Relaxed crystal structures

Pb2PdCl6 (P21/c), relaxed in HSE06+D3:
{"group": "P2_1/c", "cell": {"a": 8.919, "b": 6.184, "c": 8.127, "beta": 90.88}, "sites": [["Pb", "4e", 0.2795, 0.0471, 0.6223], ["Pd", "2a", 0, 0, 0], ["Cl", "4e", 0.051, 0.1928, 0.353], ["Cl", "4e", 0.2448, 0.6114, 0.4722], ["Cl", "4e", 0.4373, 0.1367, 0.3285]]}

PdCl2 (Pnnm), relaxed in HSE06+D3:
{"group": "Pnnm", "cell": {"a": 3.75, "b": 10.807, "c": 3.357}, "sites": [["Pd", "2b", 0, 0, 0.5], ["Cl", "4g", 0.1602, 0.1342, 0]]}

PdCl2 (P21/c), relaxed in HSE06+D3:
{"group": "P2_1/c", "cell": {"a": 5.456, "b": 3.889, "c": 6.396, "beta": 107.81}, "sites": [["Pd", "2a", 0, 0, 0], ["Cl", "4e", 0.2568, 0.2579, 0.3143]]}

PdCl2 (P2/m), relaxed in HSE06+D3:
{"group": "P2/m", "cell": {"a": 3.72, "b": 3.337, "c": 6.072, "beta": 98.19}, "sites": [["Pd", "1a", 0, 0, 0], ["Cl", "2n", 0.2007, 0.5, 0.2475]]}

PdCl2 (C2/m), relaxed in HSE06+D3:
{"group": "C2/m", "cell": {"a": 11.08, "b": 3.358, "c": 3.724, "beta": 98.95}, "sites": [["Pd", "2a", 0, 0, 0], ["Cl", "4i", 0.1342, 0.5, 0.2101]]}

PdCl2 (C2/m), relaxed in HSE06+D3:
{"group": "C2/m", "cell": {"a": 6.946, "b": 3.354, "c": 6.403, "beta": 111.21}, "sites": [["Pd", "2a", 0, 0, 0], ["Cl", "4i", 0.5781, 0, 0.2632]]}

K2PdCl4 (P4/mmm), relaxed in HSE06+D3:
{"group": "P4/mmm", "cell": {"a": 6.95, "c": 4.008}, "sites": [["Pd", "1a", 0, 0, 0], ["K", "2e", 0, 0.5, 0.5], ["Cl", "4j", 0.2342, 0.2342, 0]]}

PdCl2 (Immm), relaxed in HSE06+D3:
{"group": "Immm", "cell": {"a": 11.339, "b": 3.358, "c": 3.646}, "sites": [["Pd", "2a", 0, 0, 0], ["Cl", "4f", 0.1381, 0.5, 0]]}

PdCl2 (C2/c), relaxed in HSE06+D3:
{"group": "C2/c", "cell": {"a": 11.998, "b": 3.692, "c": 6.432, "beta": 103.18}, "sites": [["Pd", "4a", 0, 0, 0], ["Cl", "8f", 0.1332, 0.1403, 0.3067]]}
